Relaxed point defects in CaGa2O4 (Pna21)

Each is one defect in a periodic cell, named by the atoms that it adds and removes. Nearby atoms may have rearranged, and its site needn't be the most stable one. Unless it was free, the lattice is the bulk crystal's, which may come from another functional.

Cu in place of one Ca atom (Ca15CuGa32O64, charge -1), relaxed in r2SCAN:
112
Lattice="0 7.7279 9.1339 0 7.7279 -9.1339 -10.3278 7.7279 0" pbc="T T T"
O -8.256 13.87 -7.488
O -4.666 10.326 -7.35
O -9.949 16.625 -7.231
O -3.057 8.013 -6.207
Ga -3.545 9.802 -5.995
O -1.835 10.505 -6.049
Ga -9.013 13.07 -5.967
O -0.47 5.812 -5.889
O -5.61 13.485 -5.927
Ca -1.153 7.702 -4.586
Ca -6.358 11.557 -4.625
O -4.172 10.601 -4.426
O -3.048 13.575 -4.366
O -9.337 16.441 -4.381
O -8.213 13.424 -4.332
Ca -1.816 11.692 -4.135
Ca -7.038 15.356 -4.118
O -4.834 7.939 -3.602
O -4.867 15.632 -3.584
O -10.045 11.365 -3.503
O -10.026 19.097 -3.448
Ga -4.193 6.323 -3.01
Ga -3.949 9.426 -2.994
Ga -9.131 9.862 -2.99
O -7.284 10.051 -2.959
Ga -4.234 14.004 -3.001
Ga -9.095 17.605 -2.953
O -2.085 9.309 -2.947
Ga -9.352 12.972 -2.932
O -7.237 17.718 -2.893
O -0.483 6.368 -2.804
O -5.698 12.907 -2.819
O -2.061 4.087 -1.657
O -7.215 7.568 -1.674
O -2.064 11.81 -1.645
O -7.191 15.187 -1.618
Ga -1.338 2.371 -1.46
Ga -1.571 5.873 -1.416
O -3.314 6.514 -1.421
Ga -6.532 9.293 -1.421
O -9.962 9.397 -1.417
Ga -1.301 10.112 -1.433
Ga -6.751 13.366 -1.366
Ga -1.58 13.599 -1.425
O -3.319 14.245 -1.438
Ga -6.477 16.89 -1.384
O -8.491 20.625 -1.379
O -4.737 9.763 -1.349
O -8.513 12.807 -1.31
O -9.867 17.269 -1.298
O -4.699 17.422 -1.317
Ca -3.987 3.869 -0.02
Ca -9.156 7.741 0.014
Ca -3.939 11.591 0.004
Ca -9.113 15.376 0.023
O -0.943 6.667 0.143
O -5.931 12.72 0.142
O -0.959 14.418 0.132
O -2.105 2.006 0.197
O -6.121 4.944 0.159
O -2.132 9.679 0.182
O -7.39 9.762 0.173
Cu -8.718 11.241 0.153
O -7.268 17.335 0.24
Ca -3.348 7.793 0.434
Ca -3.286 15.527 0.426
Ca -8.461 19.27 0.439
O -5.579 7.631 0.878
O -0.138 4.026 1.003
O -0.34 11.758 0.953
O -5.411 15.295 1.131
Ga -0.9 2.434 1.54
Ga -6.211 9.258 1.524
Ga -0.969 10.132 1.548
O -3.03 5.436 1.611
Ga -1.151 5.477 1.561
Ga -6.393 6.141 1.578
O -3.064 13.214 1.642
Ga -1.208 13.252 1.572
Ga -6.35 13.767 1.598
Ga -6.102 16.914 1.617
O -4.71 10.284 1.776
O -8.162 14.044 1.78
O -9.853 16.747 1.781
O -3.153 7.95 2.879
O -8.344 19.089 2.887
Ga -3.819 6.22 3.131
O -7.059 8.811 3.076
O -1.872 10.361 3.124
Ga -8.961 13.002 3.102
Ga -3.841 14.049 3.143
Ga -8.755 17.291 3.144
O -0.427 5.8 3.231
Ga -8.766 9.541 3.157
Ga -3.625 9.736 3.151
O -8.241 11.299 3.154
O -6.955 16.83 3.232
O -5.594 13.474 3.28
Ca -1.177 7.69 4.53
Ca -6.366 11.643 4.614
O -4.23 10.563 4.709
O -9.37 16.452 4.686
O -8.211 13.471 4.783
O -3.029 13.595 4.764
Ca -1.86 11.668 4.975
Ca -7.012 15.372 4.971
Ga -3.973 9.387 6.138
Ga -9.355 13.018 6.144
O -2.119 9.308 6.156
O -0.528 6.348 6.291
O -5.653 12.96 6.377
Ga -6.736 13.52 7.751

Cu in place of one Ca atom (Ca15CuGa32O64, charge +1, atomic moments summing to 1.9 μB), relaxed in r2SCAN:
112
Lattice="0 7.7279 9.1339 0 7.7279 -9.1339 -10.3278 7.7279 0" pbc="T T T"
O -4.699 10.258 -7.359
O -8.268 13.838 -7.388
O -9.91 16.635 -7.301
O -3.061 8.002 -6.226
O -1.826 10.535 -6.113
Ga -3.532 9.799 -6.011
Ga -8.998 12.967 -5.882
O -5.618 13.536 -5.889
O -0.457 5.733 -5.824
Ca -1.143 7.653 -4.541
O -4.165 10.615 -4.452
Ca -6.326 11.64 -4.534
O -9.347 16.46 -4.451
O -3.047 13.585 -4.342
Ca -1.796 11.699 -4.156
O -8.187 13.362 -4.234
Ca -7.047 15.366 -4.169
O -9.891 19.138 -3.698
O -4.823 7.959 -3.618
O -10.067 11.34 -3.455
O -4.907 15.615 -3.492
Ga -4.2 6.352 -2.992
O -2.104 9.288 -2.961
Ga -3.968 9.453 -3.001
Ga -9.144 9.82 -3.002
O -7.293 10.045 -2.994
Ga -4.2 14.007 -2.955
Ga -9.101 17.628 -3.017
O -7.243 17.708 -2.949
Ga -9.349 12.905 -2.844
O -0.396 6.396 -2.702
O -5.611 12.847 -2.659
O -2.064 4.09 -1.666
O -2.009 11.789 -1.689
O -7.259 15.173 -1.657
O -7.235 7.634 -1.598
Ga -1.321 2.376 -1.48
Ga -1.594 5.872 -1.408
O -3.331 6.519 -1.4
O -9.964 9.36 -1.427
Ga -6.579 9.38 -1.398
O -4.77 9.809 -1.356
Ga -1.342 10.071 -1.438
Ga -1.551 13.572 -1.408
O -3.316 14.159 -1.362
Ga -6.492 16.882 -1.44
O -9.886 17.316 -1.379
Ga -6.744 13.416 -1.342
O -4.729 17.451 -1.328
O -8.472 12.709 -1.199
Ca -9.192 15.46 -0.078
Ca -4 3.854 -0.014
Ca -9.189 7.687 -0.018
Ca -3.937 11.618 -0.035
O -2.093 2.029 0.183
O -6.117 4.995 0.178
O -0.959 6.665 0.15
O -2.15 9.678 0.185
O -7.413 9.972 0.217
O -0.951 14.378 0.161
O -7.294 17.345 0.172
O -6.254 12.561 0.284
Ca -3.242 15.528 0.444
Ca -3.404 7.805 0.452
Ca -8.432 19.294 0.46
Cu -8.279 11.854 0.647
O -0.04 4.031 0.925
O -5.679 7.699 0.899
O -5.469 15.237 0.899
O -0.304 11.733 0.999
Ga -0.863 2.441 1.495
Ga -1.153 5.462 1.537
Ga -6.205 9.351 1.538
Ga -6.119 16.864 1.518
O -3.029 5.402 1.626
Ga -6.414 6.166 1.612
Ga -0.974 10.114 1.554
Ga -1.182 13.22 1.614
O -8.264 13.766 1.585
O -4.667 10.324 1.75
O -3.049 13.181 1.67
Ga -6.366 13.848 1.667
O -9.865 16.713 1.743
O -8.294 11.36 2.678
O -3.194 7.942 2.873
O -7.069 16.428 3.019
O -8.247 19 2.963
Ga -3.809 6.206 3.146
Ga -8.771 9.547 3.102
Ga -3.619 9.736 3.141
Ga -8.751 17.207 3.112
O -0.474 5.799 3.226
O -6.998 9.037 3.156
O -1.848 10.297 3.151
Ga -9.042 13.021 3.173
Ga -3.796 14.026 3.17
O -5.585 13.518 3.29
Ca -1.213 7.719 4.541
Ca -6.316 11.624 4.62
O -4.233 10.553 4.704
O -8.165 13.439 4.735
O -9.369 16.414 4.677
O -3.015 13.597 4.803
Ca -1.864 11.644 4.967
Ca -6.994 15.38 5.025
Ga -3.981 9.389 6.145
Ga -9.329 13.026 6.136
O -2.132 9.292 6.161
O -0.518 6.324 6.284
O -5.704 13.034 6.352
O -8.491 12.933 7.755
Ga -6.732 13.576 7.777

Cu in place of one Ca atom (Ca15CuGa32O64, charge +3), loosely relaxed in r2SCAN:
112
Lattice="0 7.7279 9.1339 0 7.7279 -9.1339 -10.3278 7.7279 0" pbc="T T T"
O -4.672 10.233 -7.38
O -8.332 13.861 -7.364
O -3.109 7.972 -6.208
O -1.769 10.454 -6.115
Ga -3.503 9.785 -6.039
Ga -8.985 12.94 -5.852
O -5.719 13.791 -5.916
O -0.46 5.677 -5.778
Ca -1.141 7.613 -4.528
O -4.105 10.592 -4.455
Ca -6.306 11.629 -4.54
O -9.321 16.377 -4.514
O -3.065 5.945 -4.271
Ca -1.753 11.781 -4.252
O -3.13 13.6 -4.339
Ca -7.022 15.38 -4.258
O -8.183 13.337 -4.184
O -9.899 19.012 -3.736
O -10.04 11.257 -3.385
O -4.945 15.623 -3.385
O -4.996 8.057 -3.242
Ga -3.813 9.511 -2.992
O -7.188 10.037 -2.969
Ga -9.08 17.523 -3.037
O -7.229 17.61 -2.97
Ga -4.225 6.36 -2.911
O -2.028 9.15 -2.923
Ga -9.033 9.766 -2.944
Ga -4.238 13.994 -2.913
Ga -9.384 12.87 -2.832
O -0.456 6.319 -2.717
O -5.632 12.791 -2.627
Ga -6.194 8.97 -1.83
O -1.942 11.719 -1.765
O -2.095 4.078 -1.689
O -7.335 7.548 -1.66
O -7.296 15.096 -1.641
Ga -1.269 2.394 -1.506
Ga -6.46 16.793 -1.47
Ga -1.632 5.864 -1.374
O -9.889 9.388 -1.356
Ga -1.262 10.02 -1.44
Ga -6.817 13.343 -1.37
Ga -1.534 13.511 -1.45
O -9.827 17.248 -1.385
O -8.518 20.543 -1.393
O -3.394 6.481 -1.303
O -4.623 9.782 -1.289
O -3.325 14.013 -1.326
O -4.732 17.465 -1.317
O -8.562 12.672 -1.104
Ca -9.246 7.561 -0.086
Ca -3.75 11.649 -0.081
Ca -4.019 3.876 -0.026
Ca -9.176 15.45 -0.024
O -2.096 1.969 0.129
O -0.979 14.308 0.144
O -7.245 17.314 0.143
O -6.097 5.17 0.206
O -1.006 6.721 0.157
O -2.074 9.702 0.202
O -6.142 12.448 0.333
Ca -3.54 8.007 0.393
Ca -3.221 15.476 0.426
O -6.989 11.237 0.486
Ca -8.394 19.243 0.503
Cu -8.809 11.774 0.601
O -0.319 4.078 0.7
O -6.04 8.054 0.806
O -5.466 15.133 0.834
O -0.255 11.71 1.043
Ga -0.902 2.392 1.442
Ga -1.298 5.556 1.543
Ga -6.064 16.816 1.462
Ga -6.509 6.377 1.57
Ga -6.145 9.685 1.628
Ga -0.913 10.085 1.599
Ga -1.152 13.187 1.636
O -3.128 5.357 1.684
O -9.834 8.94 1.673
O -4.492 10.381 1.734
O -3.017 13.129 1.724
O -8.256 13.923 1.662
Ga -6.439 13.919 1.77
O -9.797 16.707 1.798
O -8.845 11.391 2.432
O -3.251 7.964 2.787
O -6.978 16.379 2.992
O -8.186 18.988 3.002
Ga -8.88 9.582 3.085
Ga -9.106 13.13 3.119
O -0.556 5.827 3.211
Ga -3.871 6.26 3.153
O -7.024 9.515 3.216
Ga -3.527 9.752 3.177
O -1.741 10.222 3.235
Ga -3.794 13.984 3.18
Ga -8.656 17.182 3.15
O -5.603 13.525 3.344
Ca -1.156 7.783 4.549
O -4.174 10.54 4.728
Ca -6.283 11.524 4.696
O -8.183 13.273 4.693
O -9.242 16.354 4.72
Ca -6.994 15.176 4.876
Ca -1.811 11.712 4.98
Ga -9.346 12.891 6.111
O -0.502 6.25 6.237
O -2.096 9.224 6.194
Ga -3.935 9.382 6.187
O -5.741 13.05 6.316
Ga -6.793 13.499 7.743

Cu in place of one Ca atom (Ca15CuGa32O64, atomic moments summing to 1 μB), relaxed in r2SCAN:
112
Lattice="0 7.7279 9.1339 0 7.7279 -9.1339 -10.3278 7.7279 0" pbc="T T T"
O -8.274 13.917 -7.402
O -4.697 10.372 -7.309
O -9.935 16.67 -7.31
O -3.033 8.028 -6.193
O -1.838 10.573 -6.107
Ga -3.533 9.817 -5.998
O -0.466 5.783 -5.854
Ga -9.006 13.044 -5.901
O -5.644 13.548 -5.883
Ca -6.335 11.541 -4.609
Ca -1.156 7.638 -4.523
O -4.135 10.598 -4.41
O -3.053 13.571 -4.366
O -9.346 16.434 -4.448
O -8.212 13.392 -4.249
Ca -7.035 15.36 -4.172
Ca -1.787 11.699 -4.145
O -9.908 19.053 -3.668
O -4.833 7.929 -3.6
O -10.058 11.32 -3.47
O -4.892 15.6 -3.514
Ga -4.197 6.314 -2.997
Ga -3.948 9.41 -2.987
Ga -9.129 9.818 -2.974
O -7.282 10.024 -2.955
Ga -4.229 13.964 -2.982
Ga -9.086 17.568 -2.98
O -2.085 9.243 -2.932
O -7.232 17.653 -2.9
O -5.669 12.839 -2.774
Ga -9.334 12.889 -2.848
O -0.417 6.342 -2.719
O -2.099 4.082 -1.689
O -1.992 11.767 -1.692
O -7.231 7.59 -1.606
O -7.249 15.113 -1.613
Ga -1.338 2.382 -1.466
Ga -1.593 5.861 -1.391
O -3.342 6.501 -1.396
Ga -6.542 9.327 -1.389
O -9.953 9.413 -1.377
Ga -1.321 10.052 -1.423
Ga -1.534 13.556 -1.443
O -3.298 14.143 -1.415
Ga -6.481 16.815 -1.388
O -8.493 20.598 -1.421
O -4.729 9.738 -1.328
Ga -6.739 13.319 -1.347
O -9.864 17.295 -1.331
O -4.721 17.403 -1.311
O -8.46 12.579 -1.228
Ca -4.012 3.855 -0.023
Ca -9.172 7.711 0.004
Ca -3.912 11.628 -0.023
Ca -9.141 15.442 0.025
O -0.972 6.708 0.145
O -0.931 14.385 0.114
O -2.143 1.981 0.169
O -6.14 4.99 0.179
O -2.13 9.677 0.203
O -7.365 9.932 0.204
O -5.938 12.709 0.186
O -7.27 17.317 0.226
Ca -3.428 7.838 0.432
Ca -3.252 15.48 0.416
Ca -8.459 19.255 0.44
Cu -8.67 11.455 0.475
O -0.278 4.043 0.766
O -5.676 7.72 0.974
O -0.327 11.754 0.97
O -5.379 15.326 1.102
Ga -0.935 2.44 1.487
Ga -1.208 5.495 1.53
O -3.078 5.447 1.605
Ga -6.419 6.163 1.606
Ga -6.211 9.387 1.578
Ga -0.963 10.134 1.566
Ga -1.18 13.252 1.588
Ga -6.312 13.819 1.603
Ga -6.099 16.927 1.614
O -3.037 13.229 1.657
O -8.137 14.108 1.722
O -4.646 10.326 1.766
O -9.837 16.766 1.787
O -8.529 11.377 2.511
O -3.174 7.952 2.884
O -8.315 19.081 2.913
Ga -8.974 13.122 3.046
Ga -3.837 6.227 3.141
Ga -8.831 9.615 3.129
O -0.442 5.835 3.173
O -7.007 9.228 3.229
Ga -3.602 9.742 3.154
O -1.838 10.322 3.161
Ga -3.815 14.06 3.161
O -6.953 16.778 3.227
Ga -8.74 17.279 3.162
O -5.576 13.481 3.282
Ca -1.199 7.704 4.521
Ca -6.302 11.574 4.605
O -4.209 10.541 4.728
O -8.154 13.364 4.699
O -9.354 16.41 4.696
O -3.016 13.597 4.786
Ca -1.858 11.659 4.981
Ca -6.99 15.34 4.978
Ga -9.323 12.958 6.083
O -0.51 6.267 6.229
O -2.113 9.264 6.174
Ga -3.965 9.359 6.16
O -5.691 12.981 6.351
Ga -6.749 13.529 7.752

Cu in place of one Ca atom (Ca15CuGa32O64, charge +2, atomic moments summing to 1 μB), loosely relaxed in r2SCAN:
112
Lattice="0 7.7279 9.1339 0 7.7279 -9.1339 -10.3278 7.7279 0" pbc="T T T"
O -4.665 10.212 -7.394
O -8.322 13.891 -7.392
O -3.139 7.95 -6.198
O -1.779 10.395 -6.073
Ga -3.52 9.765 -6.035
Ga -8.984 12.989 -5.872
O -5.713 13.808 -5.929
O -0.463 5.712 -5.802
Ca -6.325 11.608 -4.559
Ca -1.142 7.642 -4.549
O -4.131 10.574 -4.457
O -9.312 16.402 -4.512
O -3.08 5.928 -4.275
Ca -1.761 11.764 -4.251
O -3.124 13.589 -4.338
Ca -7.001 15.402 -4.275
O -8.18 13.395 -4.224
O -9.952 19.022 -3.633
O -9.986 11.295 -3.464
O -4.918 15.629 -3.415
O -5.005 8.033 -3.229
Ga -3.831 9.496 -2.995
O -7.179 10.025 -2.957
Ga -9.081 17.53 -3.027
O -7.23 17.634 -2.961
Ga -4.23 6.337 -2.905
O -2.038 9.162 -2.936
Ga -9.032 9.805 -2.945
Ga -9.368 12.91 -2.863
Ga -4.243 13.995 -2.925
O -0.492 6.304 -2.75
O -5.641 12.799 -2.673
Ga -6.199 8.964 -1.792
O -1.963 11.721 -1.753
O -2.089 4.058 -1.703
O -7.349 7.544 -1.655
O -7.25 15.113 -1.637
Ga -1.292 2.37 -1.467
Ga -1.258 10.023 -1.454
Ga -6.459 16.81 -1.46
Ga -1.617 5.84 -1.364
O -9.89 9.42 -1.363
Ga -6.823 13.334 -1.403
Ga -1.559 13.515 -1.446
O -9.833 17.21 -1.381
O -8.529 20.556 -1.366
O -3.39 6.446 -1.3
O -4.615 9.776 -1.294
O -3.351 14.012 -1.325
O -4.729 17.472 -1.324
O -8.554 12.715 -1.177
Ca -9.267 7.578 -0.086
Ca -3.754 11.627 -0.079
Ca -4.014 3.877 -0.017
Ca -9.166 15.42 -0.013
O -0.998 14.317 0.142
O -2.105 1.925 0.153
O -6.095 5.166 0.202
O -1.015 6.721 0.163
O -2.066 9.695 0.192
O -7.24 17.314 0.16
O -6.112 12.41 0.291
Ca -3.496 7.972 0.405
O -6.937 11.15 0.429
Ca -3.242 15.459 0.444
Ca -8.391 19.247 0.515
Cu -8.822 11.748 0.574
O -0.4 4.07 0.756
O -5.987 8.053 0.761
O -5.478 15.115 0.883
O -0.264 11.72 1.022
Ga -0.906 2.405 1.466
Ga -6.075 16.796 1.489
Ga -1.294 5.53 1.551
Ga -6.493 6.401 1.551
Ga -6.129 9.696 1.586
Ga -0.912 10.093 1.589
Ga -1.163 13.189 1.628
O -3.14 5.381 1.687
O -9.838 8.94 1.689
O -4.467 10.376 1.739
O -3.027 13.126 1.715
Ga -6.434 13.812 1.72
O -8.247 13.949 1.702
O -9.783 16.729 1.788
O -8.763 11.377 2.535
O -3.214 7.973 2.814
O -8.208 19.03 2.981
Ga -8.846 9.599 3.08
Ga -9.102 13.088 3.131
O -6.955 16.51 3.066
O -0.554 5.826 3.225
Ga -3.867 6.276 3.16
O -6.979 9.423 3.182
Ga -3.515 9.763 3.186
O -1.731 10.249 3.228
Ga -3.816 13.96 3.181
Ga -8.673 17.224 3.158
O -5.616 13.476 3.325
Ca -1.151 7.776 4.549
O -4.174 10.553 4.73
Ca -6.31 11.523 4.669
O -8.207 13.294 4.729
O -9.254 16.381 4.721
Ca -7.016 15.196 4.874
Ca -1.786 11.723 4.994
Ga -9.363 12.91 6.139
O -2.091 9.222 6.2
Ga -3.93 9.392 6.182
O -0.509 6.284 6.268
O -5.75 13.031 6.316
Ga -6.8 13.496 7.74

Sn in place of one Ga atom (Ca16Ga31O64Sn, charge +1), loosely relaxed in r2SCAN:
112
Lattice="0 7.7279 9.1339 0 7.7279 -9.1339 -10.3278 7.7279 0" pbc="T T T"
Ga -6.403 13.797 -7.557
O -8.266 13.889 -7.505
O -4.702 10.341 -7.305
O -3.113 8.003 -6.227
O -1.848 10.434 -5.954
Ga -9.017 13.058 -5.991
O -0.465 5.851 -5.911
Ga -3.599 9.782 -5.946
O -5.651 13.496 -5.887
Ca -6.354 11.58 -4.594
Ca -1.26 7.647 -4.543
O -4.194 10.577 -4.369
O -8.203 13.443 -4.375
O -3.04 13.544 -4.398
O -9.369 16.278 -4.223
Ca -1.807 11.694 -4.084
Ca -6.943 15.307 -4.138
O -9.745 18.905 -3.94
O -10.004 11.378 -3.564
O -4.786 15.626 -3.572
O -4.867 7.917 -3.534
Ga -4.209 6.291 -2.994
Ga -9.11 9.904 -2.958
Ga -9.375 13.016 -3.015
Ga -4.168 13.988 -3.003
O -2.105 9.233 -2.897
Ga -3.968 9.399 -2.949
O -7.248 9.967 -2.88
O -7.209 17.701 -2.922
O -0.536 6.342 -2.811
O -5.673 12.943 -2.84
Ga -9.042 17.53 -2.829
O -2.066 4.074 -1.667
O -2.013 11.741 -1.677
O -7.199 15.23 -1.672
O -7.272 7.447 -1.588
O -8.46 20.315 -1.576
Ga -1.316 2.391 -1.421
Ga -1.597 5.861 -1.401
O -3.359 6.451 -1.388
Ga -6.496 9.148 -1.355
Ga -1.385 10.027 -1.369
O -8.497 12.86 -1.43
Ga -6.737 13.442 -1.435
Ga -1.52 13.519 -1.423
O -3.275 14.138 -1.42
Ga -6.431 16.903 -1.399
O -9.862 9.624 -1.281
O -4.717 9.671 -1.269
O -9.904 17.366 -1.25
O -4.661 17.413 -1.301
Ca -4.001 3.876 -0.019
Ca -3.978 11.577 0.021
Ca -9.133 15.47 -0.013
O -6.158 4.909 0.144
O -0.972 6.731 0.123
Ca -9.125 7.813 0.092
O -6.109 12.624 0.114
O -0.888 14.401 0.089
O -2.149 1.974 0.192
O -7.276 17.345 0.199
O -7.33 9.606 0.254
O -2.175 9.688 0.261
Ca -8.508 11.539 0.348
Ca -3.374 7.782 0.437
Ca -3.288 15.5 0.388
Ca -8.488 19.239 0.43
O -0.352 4.083 0.96
O -0.343 11.761 0.963
O -5.445 15.317 0.966
O -5.541 7.607 1.084
Ga -6.324 13.816 1.528
O -8.177 14.018 1.546
Ga -1.058 2.499 1.553
O -3.092 5.471 1.617
Ga -1.234 5.58 1.563
Ga -0.965 10.147 1.59
O -3.06 13.222 1.604
Ga -1.201 13.262 1.556
Ga -6.12 16.916 1.585
Ga -6.179 9.233 1.656
O -9.851 16.756 1.796
O -9.931 9.119 1.888
O -4.728 10.34 1.867
O -8.223 11.571 2.736
O -3.128 7.964 2.906
O -8.308 19.081 2.888
Ga -8.95 13.281 3.045
Ga -3.865 6.26 3.141
Ga -3.83 14.021 3.125
O -0.419 5.919 3.187
Ga -3.577 9.747 3.177
O -1.834 10.373 3.173
O -5.593 13.478 3.191
O -6.999 16.707 3.175
Ga -8.763 17.295 3.171
O -7.041 9.139 3.29
Sn -8.933 9.85 3.447
Ca -6.23 11.617 4.512
Ca -1.195 7.7 4.553
O -8.162 13.518 4.699
O -9.361 16.461 4.739
O -4.143 10.569 4.758
O -3.049 13.596 4.758
Ca -1.846 11.684 5.004
Ca -7.028 15.441 5.041
Ga -9.303 12.879 5.978
O -0.54 6.08 6.172
O -2.047 9.24 6.231
Ga -3.904 9.38 6.171
O -5.656 12.904 6.322
Ga -6.779 13.382 7.687

Sn in place of one Ga atom (Ca16Ga31O64Sn, charge -1), loosely relaxed in r2SCAN:
112
Lattice="0 7.7279 9.1339 0 7.7279 -9.1339 -10.3278 7.7279 0" pbc="T T T"
Ga -6.37 13.739 -7.548
O -8.218 13.89 -7.48
O -4.635 10.14 -7.439
O -3.029 7.983 -6.208
O -1.861 10.47 -6.073
Ga -3.569 9.753 -6.004
Ga -9.019 13.059 -6
O -0.469 5.83 -5.924
O -5.595 13.383 -5.905
Ca -6.36 11.512 -4.604
Ca -1.207 7.648 -4.545
O -4.169 10.559 -4.429
O -8.202 13.42 -4.37
O -3.033 13.586 -4.421
Ca -1.889 11.663 -4.156
Ca -7.072 15.387 -4.171
O -9.356 16.27 -4.184
O -4.855 15.653 -3.717
O -4.853 7.92 -3.576
O -9.998 11.351 -3.524
Ga -4.229 14.036 -3.079
O -10.223 18.988 -3.113
Ga -4.203 6.277 -3.038
Ga -3.914 9.384 -2.989
Ga -9.087 9.849 -2.995
Ga -9.362 13.001 -2.996
O -2.06 9.336 -2.936
O -0.563 6.274 -2.848
O -7.261 10.101 -2.832
O -5.656 12.911 -2.824
Ga -9.128 17.505 -2.816
O -7.294 17.839 -2.823
O -2.082 4.064 -1.675
O -7.18 7.458 -1.748
O -7.132 15.26 -1.712
O -2.203 11.89 -1.633
Ga -1.32 2.368 -1.48
Ga -6.451 9.134 -1.45
Ga -1.27 10.255 -1.462
O -3.338 14.403 -1.524
Ga -1.602 5.85 -1.407
O -3.34 6.501 -1.435
O -8.518 12.969 -1.373
Ga -6.714 13.478 -1.428
Ga -1.643 13.66 -1.444
Ga -6.462 16.958 -1.396
O -4.672 17.405 -1.361
O -9.864 9.572 -1.327
O -4.681 9.652 -1.316
O -8.513 20.599 -1.337
O -9.879 17.266 -1.145
Ca -3.973 3.814 -0.026
Ca -9.131 7.668 -0.01
Ca -4.006 11.56 -0.003
O -2.135 1.967 0.138
O -6.111 4.881 0.131
O -0.963 6.677 0.131
O -6.139 12.632 0.102
O -1.001 14.457 0.117
Ca -9.127 15.44 0.052
O -7.273 9.469 0.19
O -2.126 9.76 0.157
Ca -8.492 11.346 0.194
O -7.232 17.257 0.268
Ca -3.323 7.859 0.382
Ca -3.361 15.549 0.414
Ca -8.479 19.163 0.432
O -0.286 4.024 0.916
O -0.329 11.812 0.907
O -5.453 7.543 1.172
O -5.414 15.096 1.222
Ga -0.973 2.402 1.492
Ga -0.963 10.192 1.523
Ga -1.241 13.271 1.546
O -3.071 5.425 1.6
Ga -1.212 5.485 1.552
Ga -6.18 9.181 1.648
O -3.098 13.19 1.606
Ga -6.11 16.734 1.649
Ga -6.497 13.573 1.701
O -9.853 9.016 1.752
O -4.683 10.253 1.774
O -9.857 16.812 1.797
O -8.131 14.526 1.939
O -7.698 11.977 2.308
O -3.052 7.972 2.876
O -8.345 19.081 2.868
Ga -8.907 13.22 3.046
Ga -3.848 6.284 3.088
Ga -3.562 9.754 3.139
O -1.846 10.449 3.101
Ga -3.878 14.05 3.094
Ga -8.714 17.268 3.148
O -0.404 5.821 3.184
O -7.046 9.211 3.263
O -6.888 16.895 3.305
Sn -8.986 9.993 3.359
O -5.614 13.513 3.387
Ca -1.161 7.675 4.512
Ca -6.305 11.56 4.502
O -4.159 10.571 4.707
O -3.037 13.603 4.728
O -9.301 16.408 4.708
O -8.262 13.273 4.813
Ca -6.967 15.2 4.862
Ca -1.832 11.709 4.971
O -2.06 9.278 6.139
Ga -3.927 9.355 6.105
Ga -9.413 12.919 6.203
O -0.516 6.347 6.298
O -5.644 12.88 6.326
Ga -6.74 13.403 7.695

Sn in place of one Ga atom (Ca16Ga31O64Sn, atomic moments summing to 0.8 μB), loosely relaxed in r2SCAN:
112
Lattice="0 7.7279 9.1339 0 7.7279 -9.1339 -10.3278 7.7279 0" pbc="T T T"
Ga -6.386 13.768 -7.55
O -8.244 13.874 -7.508
O -4.689 10.315 -7.336
O -3.091 7.997 -6.212
Ga -3.59 9.778 -5.97
O -1.865 10.451 -6.02
Ga -9.012 13.062 -5.996
O -0.46 5.851 -5.901
O -5.621 13.441 -5.895
Ca -6.352 11.561 -4.6
Ca -1.227 7.654 -4.52
O -4.177 10.575 -4.388
O -8.189 13.433 -4.377
O -3.034 13.563 -4.386
O -9.351 16.252 -4.154
Ca -1.816 11.675 -4.121
Ca -7.022 15.36 -4.123
O -4.827 7.912 -3.557
O -9.991 11.369 -3.598
O -4.838 15.628 -3.594
O -9.931 19.045 -3.601
Ga -4.197 6.281 -2.988
Ga -3.94 9.399 -2.966
Ga -9.104 9.891 -2.988
Ga -9.364 13 -3.019
Ga -4.201 14 -3.018
O -2.08 9.272 -2.894
O -7.245 9.995 -2.909
O -7.24 17.762 -2.88
O -0.534 6.311 -2.805
O -5.66 12.901 -2.805
Ga -9.09 17.576 -2.85
O -2.059 4.057 -1.678
O -7.189 7.479 -1.653
O -2.064 11.798 -1.667
O -7.187 15.232 -1.657
Ga -1.328 2.359 -1.441
Ga -1.582 5.835 -1.383
O -3.341 6.443 -1.384
Ga -6.472 9.18 -1.4
Ga -1.353 10.106 -1.378
O -8.489 12.846 -1.429
Ga -6.733 13.444 -1.42
Ga -1.58 13.58 -1.423
O -3.329 14.203 -1.427
Ga -6.453 16.925 -1.397
O -8.506 20.554 -1.416
O -9.873 9.587 -1.331
O -4.697 9.697 -1.298
O -4.677 17.42 -1.316
O -9.887 17.389 -1.205
Ca -3.976 3.858 -0.018
Ca -9.12 7.695 -0.036
Ca -3.993 11.579 0.02
Ca -9.139 15.481 0.005
O -6.122 4.891 0.141
O -0.956 6.702 0.14
O -6.137 12.632 0.148
O -0.954 14.42 0.115
O -2.165 1.973 0.17
O -7.303 9.582 0.212
O -2.164 9.706 0.24
O -7.28 17.331 0.219
Ca -8.492 11.492 0.338
Ca -3.335 7.781 0.439
Ca -3.298 15.505 0.414
Ca -8.504 19.228 0.421
O -0.334 4.045 0.931
O -0.351 11.778 0.969
O -5.437 15.293 1.029
O -5.5 7.563 1.082
Ga -1.014 2.434 1.522
O -3.069 5.461 1.621
Ga -1.206 5.529 1.576
Ga -6.182 9.183 1.63
Ga -0.973 10.162 1.585
O -3.079 13.21 1.625
Ga -1.217 13.272 1.572
Ga -6.36 13.806 1.578
O -8.19 14.115 1.637
Ga -6.119 16.903 1.594
O -9.908 9 1.695
O -4.729 10.299 1.827
O -9.86 16.772 1.802
O -8.056 11.6 2.682
O -3.119 7.962 2.906
O -8.313 19.085 2.872
Ga -3.852 6.255 3.136
Ga -8.928 13.214 3.086
Ga -3.838 14.028 3.143
O -0.408 5.865 3.209
O -7.08 9.061 3.228
Ga -3.597 9.745 3.164
O -1.856 10.382 3.161
O -5.607 13.507 3.248
O -6.969 16.765 3.208
Ga -8.751 17.298 3.164
Sn -8.99 9.815 3.327
Ca -1.188 7.701 4.536
Ca -6.296 11.611 4.527
O -4.185 10.564 4.736
O -9.349 16.445 4.716
O -8.19 13.483 4.768
O -3.04 13.584 4.765
Ca -1.847 11.673 5.006
Ca -6.996 15.393 5.009
Ga -3.938 9.375 6.15
Ga -9.353 12.979 6.107
O -2.078 9.257 6.19
O -0.532 6.291 6.27
O -5.654 12.905 6.331
Ga -6.744 13.414 7.713
